Relaxed structures from a DFT study of HfCp2Me2 adsorbed on amorphous SiO2 with 2.1 OSiMe3 and 2.1 OH per nm²

They can include metastable forms and reference structures, such as a clean host or a free molecule. Learned potentials proposed many of the starting structures, and made any amorphous part.

A slab (C21H52HfO60Si32), relaxed in r2SCAN+rVV10 with the first 34 atoms held:
166
Lattice="12.0481 0 0 -0.1842 12.0409 0 0 0 35" pbc="T T F"
H 6.495 8.504 5
H 1.397 2.37 5.221
H 5.891 4.253 5.189
H 11.44 11.547 5.236
O 0.269 11.591 5.618
O 0.771 2.226 5.933
O 8.161 3.645 6.092
H 10.633 4.226 6.212
Si 6.606 3.958 6.436
Si 6.571 8.685 6.449
Si 0.771 0.764 6.654
O 7.192 10.182 6.744
H 2.94 4.14 6.884
Si 9.444 3.98 7.027
O 5.941 2.668 7.147
O 7.549 7.546 7.092
O 5.076 8.57 7.086
O 2.237 0.405 7.21
O 6.488 5.182 7.481
O 9.145 0.083 7.704
O 11.695 0.874 7.784
O 9.067 5.368 7.81
O 3.884 10.753 7.875
O 9.703 2.679 7.951
Si 7.654 6.183 7.968
Si 7.948 10.878 8
Si 3.326 0.06 8.346
Si 10.2 1.178 8.301
Si 4.285 9.267 8.312
O 8.806 9.659 8.647
O 2.967 8.441 8.835
O 6.863 11.426 9.101
O 5.329 9.28 9.562
O 2.308 11.819 9.685
Si 3.011 4.297 8.331
O 3.002 5.893 8.459
O 4.472 1.165 8.662
Si 5.363 2.519 8.669
O 4.384 3.751 8.986
O 1.808 3.59 9.159
O 7.323 6.427 9.531
Si 2.843 7.019 9.575
O 6.527 2.629 9.814
O 10.331 1.084 9.907
Si 9.203 9.477 10.214
O 1.402 6.785 10.285
O 10.685 10.014 10.492
O 11.739 3.246 10.554
O 4.136 7.022 10.57
Si 1.306 3.311 10.678
O 9.004 7.967 10.72
Si 7.104 11.485 10.698
O 9.049 3.17 10.766
Si 10.456 2.348 10.927
Si 4.963 8.392 10.905
Si 7.611 2.451 11.01
Si 7.663 7.079 10.964
Si 2.013 0.289 11.141
O 7.914 0.865 11.091
O 8.19 10.373 11.102
O 1.978 1.922 11.223
O 0.325 11.823 11.373
O 6.412 7.998 11.485
O 1.688 4.575 11.647
O 5.841 11.259 11.684
Si 1.157 6.12 11.755
O 3.964 9.241 11.849
Si 11.419 10.606 11.805
O 7.944 6.024 12.143
O 11.694 6.144 12.348
O 0.247 9.363 12.346
O 2.763 11.615 12.267
O 10.707 1.832 12.428
O 7.164 2.819 12.532
O 1.944 7.181 12.718
Si 3.361 10.262 12.947
O 10.341 11.247 12.864
Si 5.942 11.257 13.324
Si 1.15 8.464 13.358
Si 10.312 0.71 13.517
H 8.03 10.438 13.471
Si 8.217 6.413 13.719
O 6.205 0.734 13.826
Si 7.368 1.852 13.837
O 9.693 7.096 13.792
O 7.151 10.3 13.85
O 8.754 1.005 13.884
Si 11.209 6.562 13.872
O 2.28 9.495 13.883
O 4.576 10.664 13.928
H 7.089 8.372 13.978
O 7.113 7.452 14.276
O 0.1 7.813 14.397
H 7.663 4.376 14.74
O 8.262 5.135 14.675
O 11.214 0.836 14.829
O 11.398 5.321 14.855
H 4.127 1.932 15.209
O 7.14 2.743 15.161
H 10.788 9.726 15.265
H 4.884 8.523 15.376
H 1.541 11.152 15.492
H 4.218 3.652 15.619
H 5.591 6.014 15.921
H 9.366 10.546 15.922
C 4.402 2.642 15.993
H 0.993 3.146 16.106
C 4.442 7.899 16.136
C 10.435 10.366 16.075
Si 11.353 11.978 16.202
H 1.831 0.699 16.263
H 1.917 4.635 16.341
H 7.224 9.333 16.279
C 1.148 11.768 16.303
C 4.815 6.564 16.43
Si 6.17 2.408 16.507
H 9.838 3.263 16.46
Si 11.546 5.06 16.494
H 5.779 11.962 16.455
C 1.055 4.066 16.695
H 7.784 6.748 16.685
H 3.729 2.48 16.84
H 7.563 0.421 17.021
H 9.176 4.796 17.017
H 0.407 7.312 17.044
C 3.383 8.256 17
H 2.89 9.215 17.031
H 10.524 9.797 17.004
C 6.496 0.659 17.058
C 10.044 4.141 17.076
H 10.691 7.263 17.189
C 7.401 8.87 17.238
H 1.426 11.293 17.248
C 11.613 6.702 17.37
H 6.657 4.63 17.53
C 3.993 6.105 17.484
C 7.701 7.499 17.454
H 9.877 1.099 17.647
C 10.942 0.862 17.7
H 1.24 3.794 17.737
H 11.487 1.796 17.844
C 3.115 7.153 17.841
C 6.66 3.587 17.853
H 4.042 5.136 17.958
H 6.168 0.532 18.093
H 10.162 3.816 18.112
H 7.656 3.358 18.236
Hf 5.445 7.93 18.428
H 11.692 6.554 18.451
C 7.4 9.515 18.497
H 11.1 0.242 18.587
H 2.392 7.127 18.642
H 5.955 3.497 18.683
H 4.459 10.612 18.657
H 7.189 10.557 18.675
C 7.867 7.304 18.843
H 8.073 6.364 19.332
C 4.521 9.76 19.345
C 7.674 8.547 19.486
H 3.498 9.544 19.673
H 5.65 5.593 20.082
C 5.231 6.596 20.22
H 5.088 10.096 20.22
H 4.178 6.466 20.489
H 7.695 8.719 20.552
H 5.746 7.032 21.083

A slab (C21H52HfO60Si32), relaxed in r2SCAN+rVV10 with the first 34 atoms held:
166
Lattice="12.0481 0 0 -0.1842 12.0409 0 0 0 35" pbc="T T F"
H 6.495 8.504 5
H 1.397 2.37 5.221
H 5.891 4.253 5.189
H 11.44 11.547 5.236
O 0.269 11.591 5.618
O 0.771 2.226 5.933
O 8.161 3.645 6.092
H 10.633 4.226 6.212
Si 6.606 3.958 6.436
Si 6.571 8.685 6.449
Si 0.771 0.764 6.654
O 7.192 10.182 6.744
H 2.94 4.14 6.884
Si 9.444 3.98 7.027
O 5.941 2.668 7.147
O 7.549 7.546 7.092
O 5.076 8.57 7.086
O 2.237 0.405 7.21
O 6.488 5.182 7.481
O 9.145 0.083 7.704
O 11.695 0.874 7.784
O 9.067 5.368 7.81
O 3.884 10.753 7.875
O 9.703 2.679 7.951
Si 7.654 6.183 7.968
Si 7.948 10.878 8
Si 3.326 0.06 8.346
Si 10.2 1.178 8.301
Si 4.285 9.267 8.312
O 8.806 9.659 8.647
O 2.967 8.441 8.835
O 6.863 11.426 9.101
O 5.329 9.28 9.562
O 2.308 11.819 9.685
Si 3.014 4.295 8.332
O 3.014 5.892 8.452
O 4.473 1.163 8.66
Si 5.366 2.514 8.668
O 4.385 3.746 8.989
O 1.807 3.6 9.165
O 7.324 6.431 9.533
Si 2.852 7.017 9.569
O 6.534 2.614 9.808
O 10.332 1.087 9.907
Si 9.204 9.471 10.21
O 1.411 6.784 10.274
O 10.687 10.011 10.471
O 11.736 3.246 10.563
O 4.143 7.018 10.566
Si 1.303 3.313 10.682
O 9.006 7.964 10.724
Si 7.1 11.479 10.697
O 9.044 3.16 10.793
Si 10.455 2.342 10.938
Si 4.963 8.392 10.906
Si 7.604 2.433 11.016
Si 7.664 7.077 10.97
Si 2.013 0.291 11.141
O 7.927 0.85 11.089
O 8.182 10.359 11.1
O 1.981 1.925 11.224
O 0.32 11.832 11.364
O 6.409 7.992 11.497
O 1.679 4.58 11.654
Si 1.155 6.129 11.744
O 5.836 11.258 11.678
O 3.949 9.237 11.837
Si 11.412 10.613 11.784
O 7.953 6.023 12.147
O 11.685 6.181 12.315
O 0.253 9.377 12.325
O 2.759 11.614 12.268
O 10.721 1.818 12.435
O 7.114 2.781 12.524
O 1.937 7.186 12.717
O 10.309 11.238 12.822
Si 3.36 10.259 12.944
Si 1.144 8.479 13.343
H 7.975 10.276 13.251
Si 5.949 11.219 13.322
Si 10.29 0.689 13.505
Si 8.257 6.34 13.732
O 9.709 7.077 13.812
O 7.166 10.236 13.78
O 6.222 0.681 13.854
O 8.755 1.044 13.9
Si 7.338 1.84 13.851
Si 11.232 6.569 13.856
O 2.277 9.495 13.884
O 4.581 10.632 13.923
H 7.031 8.222 14.036
O 7.129 7.317 14.364
O 0.091 7.843 14.387
H 4.511 4.385 14.508
O 8.426 5.009 14.594
H 7.786 4.295 14.727
O 11.204 0.734 14.818
O 11.513 5.321 14.803
O 7.085 2.76 15.142
H 4.069 1.586 15.342
H 5.646 5.463 15.334
H 10.464 9.666 15.284
C 4.964 4.622 15.475
H 0.552 2.626 15.615
H 1.933 3.724 15.646
H 9.028 10.593 15.735
H 1.235 10.827 15.762
C 10.053 10.35 16.029
H 4.165 4.959 16.142
H 6.669 9.991 16.105
Si 5.81 3.128 16.193
C 1.025 3.432 16.18
Si 11.091 11.887 16.234
C 4.614 1.712 16.281
Si 11.928 4.887 16.349
H 5.099 0.766 16.52
C 0.826 11.47 16.543
H 1.626 0.331 16.588
H 1.67 6.584 16.612
H 9.8 3.705 16.734
H 5.51 7.402 16.706
H 8.145 7.772 16.832
H 4.173 9.604 17.021
H 9.997 9.81 16.98
C 6.24 10.443 16.985
H 3.88 1.917 17.067
H 1.326 3.037 17.154
C 0.77 6.308 17.168
H 0.14 7.197 17.236
H 9.613 1.314 17.334
C 10.354 4.491 17.251
H 9.705 5.37 17.281
C 4.928 10.224 17.481
H 0.936 10.944 17.495
C 10.59 0.903 17.602
C 6.12 7.245 17.581
C 7.519 7.446 17.65
H 11.248 1.745 17.822
C 6.624 3.478 17.82
H 7.295 4.337 17.751
H 7.913 11.674 17.785
C 6.891 11.338 17.864
H 7.205 2.613 18.153
H 1.073 6.033 18.182
H 10.532 4.167 18.279
H 10.471 0.321 18.521
H 5.883 3.702 18.591
C 4.775 10.989 18.659
C 5.675 6.828 18.854
C 5.988 11.668 18.9
C 7.94 7.126 18.964
H 4.652 6.621 19.135
Hf 6.5 9.191 19.117
H 8.95 7.181 19.337
H 3.894 11.026 19.28
H 9.279 9.868 19.381
H 6.386 0.258 19.749
C 6.802 6.751 19.708
C 8.421 9.864 20.065
H 8.335 10.878 20.471
H 6.786 6.474 20.75
H 4.23 8.828 20.824
H 8.686 9.197 20.893
C 5.264 9.155 20.986
H 5.211 10.15 21.44
H 5.695 8.475 21.727

A slab (C21H52HfO60Si32), relaxed in r2SCAN+rVV10 with the first 34 atoms held:
166
Lattice="12.0481 0 0 -0.1842 12.0409 0 0 0 35" pbc="T T F"
H 6.495 8.504 5
H 1.397 2.37 5.221
H 5.891 4.253 5.189
H 11.44 11.547 5.236
O 0.269 11.591 5.618
O 0.771 2.226 5.933
O 8.161 3.645 6.092
H 10.633 4.226 6.212
Si 6.606 3.958 6.436
Si 6.571 8.685 6.449
Si 0.771 0.764 6.654
O 7.192 10.182 6.744
H 2.94 4.14 6.884
Si 9.444 3.98 7.027
O 5.941 2.668 7.147
O 7.549 7.546 7.092
O 5.076 8.57 7.086
O 2.237 0.405 7.21
O 6.488 5.182 7.481
O 9.145 0.083 7.704
O 11.695 0.874 7.784
O 9.067 5.368 7.81
O 3.884 10.753 7.875
O 9.703 2.679 7.951
Si 7.654 6.183 7.968
Si 7.948 10.878 8
Si 3.326 0.06 8.346
Si 10.2 1.178 8.301
Si 4.285 9.267 8.312
O 8.806 9.659 8.647
O 2.967 8.441 8.835
O 6.863 11.426 9.101
O 5.329 9.28 9.562
O 2.308 11.819 9.685
Si 3.015 4.296 8.33
O 3.017 5.893 8.457
O 4.471 1.163 8.66
Si 5.364 2.513 8.665
O 4.384 3.744 8.99
O 1.804 3.599 9.155
O 7.317 6.427 9.534
Si 2.851 7.019 9.572
O 6.536 2.613 9.796
O 10.336 1.095 9.907
Si 9.212 9.469 10.209
O 1.409 6.781 10.278
O 10.695 10.004 10.478
O 11.734 3.268 10.556
O 4.138 7.025 10.575
Si 1.303 3.318 10.673
O 9.014 7.953 10.709
Si 7.108 11.457 10.71
O 9.039 3.16 10.791
Si 10.459 2.354 10.932
Si 4.959 8.401 10.908
Si 7.601 2.424 11.004
Si 7.66 7.094 10.96
Si 2.006 0.294 11.134
O 7.915 0.844 11.095
O 8.194 10.348 11.089
O 1.968 1.927 11.217
O 0.326 11.815 11.36
O 6.407 8.002 11.492
O 1.71 4.577 11.646
O 5.865 11.212 11.719
Si 1.18 6.122 11.751
O 3.95 9.247 11.843
Si 11.404 10.613 11.797
O 7.937 6.042 12.151
O 2.761 11.635 12.263
O 10.736 1.839 12.428
O 11.724 6.131 12.359
O 0.221 9.365 12.361
O 7.093 2.788 12.505
O 1.956 7.199 12.708
O 10.328 11.271 12.831
Si 3.356 10.28 12.937
Si 1.152 8.479 13.351
Si 5.971 11.195 13.367
Si 10.295 0.715 13.502
Si 8.295 6.367 13.707
Si 7.339 1.855 13.832
O 9.753 7.067 13.808
H 7.219 9.368 13.816
O 6.255 0.671 13.871
O 8.777 1.125 13.917
Si 11.269 6.544 13.889
O 2.271 9.516 13.876
O 4.553 10.668 13.935
H 4.796 4.533 14.009
O 7.192 10.332 13.953
O 7.203 7.473 14.236
O 0.139 7.806 14.415
O 8.398 5.066 14.63
H 7.78 4.322 14.697
O 11.21 0.791 14.818
H 3.901 1.801 14.891
O 11.487 5.308 14.871
O 7.031 2.8 15.107
C 4.959 4.748 15.07
H 5.629 5.609 15.131
H 7.283 7.634 15.19
H 10.666 9.701 15.179
H 3.998 5.052 15.492
H 4.834 7.94 15.623
H 9.183 10.499 15.69
H 1.358 11.074 15.672
C 4.356 1.89 15.88
H 0.597 2.737 15.86
Si 5.631 3.243 15.935
H 1.888 3.928 16.012
C 10.227 10.319 15.964
H 4.769 0.916 16.14
Si 11.148 11.92 16.206
H 3.594 10.173 16.382
C 0.955 3.577 16.46
Si 11.755 4.958 16.47
H 7.697 8.734 16.505
C 0.909 11.619 16.505
H 1.637 0.517 16.629
H 3.561 2.128 16.592
C 4.351 8.097 16.577
H 6.451 11.5 16.622
H 9.664 3.65 16.704
H 1.339 6.793 16.886
H 10.237 9.726 16.884
H 7.139 7.097 17.015
C 3.7 9.281 16.981
C 10.139 4.469 17.247
H 9.448 5.316 17.229
C 0.395 6.463 17.326
H 11.745 7.302 17.271
H 9.53 1.083 17.408
C 7.374 8.114 17.351
H 1.054 11.016 17.405
H 1.18 3.214 17.467
C 10.579 0.848 17.605
C 4.273 7.169 17.643
C 6.191 3.584 17.672
H 6.943 4.376 17.701
H 4.716 6.185 17.659
C 6.402 11.35 17.692
H 11.107 1.789 17.765
H 8.254 8.039 18.002
H 6.637 2.686 18.109
H 8.447 10.614 18.168
H 4.312 11.926 18.202
H 5.356 3.881 18.312
H 10.273 4.162 18.287
C 3.215 9.084 18.3
H 0.577 6.251 18.383
H 10.62 0.28 18.538
Hf 5.686 9.089 18.484
C 7.459 10.875 18.51
C 5.279 11.572 18.524
C 3.56 7.773 18.7
H 2.669 9.804 18.891
H 3.344 7.324 19.657
C 6.983 10.786 19.834
C 5.631 11.205 19.841
H 5.848 6.878 20.235
C 6.021 7.949 20.386
H 7.053 8.069 20.733
H 7.541 10.438 20.689
H 4.982 11.236 20.704
H 5.373 8.263 21.213

A slab (C21H52HfO60Si32), relaxed in r2SCAN+rVV10 with the first 34 atoms held:
166
Lattice="12.0481 0 0 -0.1842 12.0409 0 0 0 35" pbc="T T F"
H 6.495 8.504 5
H 1.397 2.37 5.221
H 5.891 4.253 5.189
H 11.44 11.547 5.236
O 0.269 11.591 5.618
O 0.771 2.226 5.933
O 8.161 3.645 6.092
H 10.633 4.226 6.212
Si 6.606 3.958 6.436
Si 6.571 8.685 6.449
Si 0.771 0.764 6.654
O 7.192 10.182 6.744
H 2.94 4.14 6.884
Si 9.444 3.98 7.027
O 5.941 2.668 7.147
O 7.549 7.546 7.092
O 5.076 8.57 7.086
O 2.237 0.405 7.21
O 6.488 5.182 7.481
O 9.145 0.083 7.704
O 11.695 0.874 7.784
O 9.067 5.368 7.81
O 3.884 10.753 7.875
O 9.703 2.679 7.951
Si 7.654 6.183 7.968
Si 7.948 10.878 8
Si 3.326 0.06 8.346
Si 10.2 1.178 8.301
Si 4.285 9.267 8.312
O 8.806 9.659 8.647
O 2.967 8.441 8.835
O 6.863 11.426 9.101
O 5.329 9.28 9.562
O 2.308 11.819 9.685
Si 3.01 4.295 8.329
O 3.011 5.891 8.443
O 4.472 1.164 8.662
Si 5.362 2.519 8.666
O 4.381 3.749 8.987
O 1.806 3.591 9.158
O 7.329 6.422 9.536
Si 2.848 7.014 9.563
O 6.529 2.635 9.805
O 10.325 1.082 9.908
Si 9.2 9.479 10.218
O 1.402 6.776 10.256
O 10.679 10.017 10.51
O 11.735 3.236 10.55
O 4.14 7.013 10.559
Si 1.301 3.305 10.675
O 9.001 7.969 10.725
Si 7.099 11.487 10.699
O 9.046 3.17 10.776
Si 10.451 2.344 10.931
Si 4.962 8.385 10.9
Si 7.603 2.455 11.007
Si 7.662 7.078 10.97
Si 2.011 0.284 11.14
O 7.905 0.87 11.085
O 8.187 10.378 11.104
O 1.976 1.917 11.224
O 0.322 11.821 11.381
O 6.409 7.996 11.484
O 1.671 4.574 11.642
Si 1.145 6.121 11.726
O 5.84 11.262 11.688
O 3.958 9.227 11.841
Si 11.414 10.609 11.822
O 7.934 6.036 12.165
O 11.671 6.176 12.288
O 2.76 11.596 12.258
O 10.707 1.83 12.433
O 0.239 9.367 12.371
O 7.131 2.826 12.52
O 1.939 7.172 12.691
Si 3.359 10.245 12.943
O 10.35 11.255 12.893
Si 5.936 11.261 13.33
Si 1.15 8.445 13.356
Si 10.285 0.721 13.528
H 8.031 10.473 13.474
Si 8.205 6.438 13.739
O 6.179 0.739 13.836
O 8.719 1.007 13.844
Si 7.338 1.863 13.825
Si 11.205 6.544 13.831
O 9.694 7.094 13.802
O 2.29 9.462 13.882
O 7.158 10.32 13.858
O 4.576 10.645 13.92
H 7.104 8.423 14.02
O 7.12 7.495 14.296
O 0.112 7.769 14.39
H 1.591 11.942 14.45
H 7.641 4.394 14.737
O 8.219 5.172 14.714
O 11.408 5.256 14.745
O 11.115 0.88 14.883
O 7.138 2.764 15.146
H 4.396 8.065 15.056
H 10.962 9.829 15.158
C 1.677 0.053 15.525
H 1.343 3.241 15.745
H 2.092 1.038 15.752
H 4.543 1.159 15.829
C 4.128 7.511 15.942
Si 11.942 -0.001 16.038
H 2.072 4.827 16.042
H 5.654 5.912 15.959
H 2.115 11.352 16.03
C 10.997 10.345 16.117
H 10.301 2.838 16.241
H 4.245 2.852 16.265
Si 11.676 4.892 16.345
C 1.319 4.118 16.398
C 4.802 6.373 16.432
H 7.686 9.35 16.523
H 9.971 10.425 16.49
H 4.869 10.515 16.462
H 7.128 11.903 16.507
C 4.775 1.939 16.555
Si 6.6 2.251 16.669
H 9.37 4.271 16.684
H 7.651 6.695 16.735
H 2.38 8.635 16.732
C 10.311 3.745 16.847
C 3.069 7.81 16.833
H 11.537 9.699 16.814
H 8.658 0.939 16.926
C 7.597 0.739 17.094
H 0.282 7.175 17.062
H 10.586 6.925 17.237
H 1.613 3.806 17.403
C 11.567 6.453 17.355
C 7.571 8.795 17.443
H 4.381 1.615 17.522
H 6.716 4.593 17.468
C 4.692 10.3 17.522
C 4.18 5.984 17.644
C 7.536 7.388 17.553
C 11.771 0.797 17.708
H 0.144 1.802 17.728
H 3.621 10.456 17.696
H 10.379 3.46 17.899
C 6.928 3.61 17.891
C 3.099 6.867 17.881
H 7.466 0.487 18.149
H 10.737 0.849 18.052
Hf 5.219 8.203 18.123
H 5.229 11.052 18.105
H 7.958 3.613 18.245
H 4.464 5.15 18.268
H 0.279 0.189 18.428
H 11.696 6.235 18.419
H 2.427 6.828 18.723
C 7.395 9.338 18.739
H 6.274 3.474 18.757
C 7.309 7.062 18.911
H 7.362 10.386 18.986
H 7.222 6.066 19.32
C 7.236 8.27 19.645
H 3.231 8.645 20.085
C 4.294 8.397 20.159
H 7.068 8.356 20.706
H 4.777 9.197 20.729
H 4.368 7.486 20.765

A slab (C9H36O60Si32), relaxed in r2SCAN+rVV10 with the first 34 atoms held:
137
Lattice="12.0481 0 0 -0.1842 12.0409 0 0 0 31" pbc="T T F"
H 6.495 8.504 5
H 1.397 2.37 5.221
H 5.891 4.253 5.189
H 11.44 11.547 5.236
O 0.269 11.591 5.618
O 0.771 2.226 5.933
O 8.161 3.645 6.092
H 10.633 4.226 6.212
Si 6.606 3.958 6.436
Si 6.571 8.685 6.449
Si 0.771 0.764 6.654
O 7.192 10.182 6.744
H 2.94 4.14 6.884
Si 9.444 3.98 7.027
O 5.941 2.668 7.147
O 7.549 7.546 7.092
O 5.076 8.57 7.086
O 2.237 0.405 7.21
O 6.488 5.182 7.481
O 9.145 0.083 7.704
O 11.695 0.874 7.784
O 9.067 5.368 7.81
O 3.884 10.753 7.875
O 9.703 2.679 7.951
Si 7.654 6.183 7.968
Si 7.948 10.878 8
Si 3.326 0.06 8.346
Si 10.2 1.178 8.301
Si 4.285 9.267 8.312
O 8.806 9.659 8.647
O 2.967 8.441 8.835
O 6.863 11.426 9.101
O 5.329 9.28 9.562
O 2.308 11.819 9.685
Si 3.013 4.295 8.331
O 3.014 5.892 8.455
O 4.473 1.163 8.661
Si 5.366 2.514 8.669
O 4.384 3.745 8.989
O 1.806 3.598 9.161
O 7.319 6.436 9.529
Si 2.852 7.018 9.571
O 6.53 2.616 9.813
O 10.331 1.089 9.907
Si 9.206 9.47 10.209
O 1.41 6.783 10.276
O 10.689 10.012 10.468
O 11.734 3.25 10.56
O 4.141 7.021 10.569
Si 1.301 3.312 10.678
O 9.008 7.963 10.719
Si 7.103 11.475 10.7
O 9.04 3.16 10.799
Si 10.454 2.345 10.937
Si 4.964 8.394 10.907
Si 7.601 2.431 11.021
Si 7.663 7.081 10.965
Si 2.013 0.291 11.14
O 7.926 0.849 11.087
O 8.188 10.359 11.102
O 1.977 1.924 11.222
O 0.323 11.826 11.364
O 6.411 7.996 11.496
O 1.683 4.577 11.651
Si 1.157 6.124 11.744
O 5.848 11.251 11.695
O 3.953 9.241 11.84
Si 11.417 10.606 11.781
O 7.95 6.019 12.132
O 11.69 6.164 12.322
O 0.25 9.364 12.319
O 2.76 11.617 12.268
O 10.727 1.818 12.432
O 7.112 2.769 12.534
O 1.94 7.181 12.717
O 10.324 11.234 12.829
Si 3.358 10.262 12.945
Si 1.144 8.474 13.341
H 7.983 10.264 13.345
Si 5.954 11.205 13.339
Si 10.304 0.688 13.501
Si 8.261 6.314 13.719
O 9.701 7.076 13.795
O 7.148 10.216 13.83
O 6.233 0.668 13.88
O 8.763 1.024 13.889
Si 7.351 1.824 13.853
Si 11.223 6.567 13.854
O 2.27 9.497 13.878
O 4.572 10.641 13.931
H 7.025 8.163 14.16
O 7.118 7.231 14.397
O 0.091 7.834 14.384
O 8.473 4.949 14.52
H 7.8 4.282 14.716
O 11.21 0.756 14.819
O 11.48 5.324 14.819
H 4.023 2.237 15.102
O 7.122 2.739 15.157
H 10.558 9.671 15.223
H 5.225 5.124 15.54
H 0.619 2.719 15.73
H 1.338 10.95 15.689
H 9.12 10.526 15.794
H 1.909 3.913 15.888
C 10.171 10.316 16.013
H 4.647 0.894 16.056
C 4.469 1.97 16.063
Si 11.152 11.887 16.215
C 0.982 3.55 16.338
Si 6.015 2.942 16.409
Si 11.774 4.92 16.398
H 1.657 0.451 16.536
C 5.656 4.761 16.477
C 0.91 11.557 16.489
H 9.722 3.567 16.614
H 6.554 5.353 16.668
H 3.73 2.186 16.839
H 1.356 6.735 16.853
H 10.197 9.742 16.943
C 10.169 4.39 17.174
H 9.455 5.216 17.167
H 1.222 3.169 17.334
H 4.939 4.976 17.274
C 0.415 6.401 17.295
H 11.769 7.244 17.264
H 9.591 1.133 17.404
H 1.069 11.021 17.428
C 10.622 0.839 17.616
H 11.195 1.747 17.802
H 7.073 1.281 17.908
C 6.837 2.346 17.965
H 7.765 2.89 18.155
H 10.313 4.068 18.208
H 0.602 6.16 18.345
H 10.616 0.249 18.536
H 6.18 2.493 18.826
